Relaxed crystal structures

Co3CrO6 (R3), relaxed in r2SCAN:
{"group": "R3", "cell": {"a": 4.81, "c": 13.096}, "sites": [["Cr", "3a", 0, 0, 0.349], ["Co", "3a", 0, 0, 0.1529], ["Co", "3a", 0, 0, 0.6503], ["Co", "3a", 0, 0, 0.8448], ["O", "9b", 0.3073, -0.0004, 0.2476], ["O", "9b", 0.6963, -0.0078, 0.7501]]}
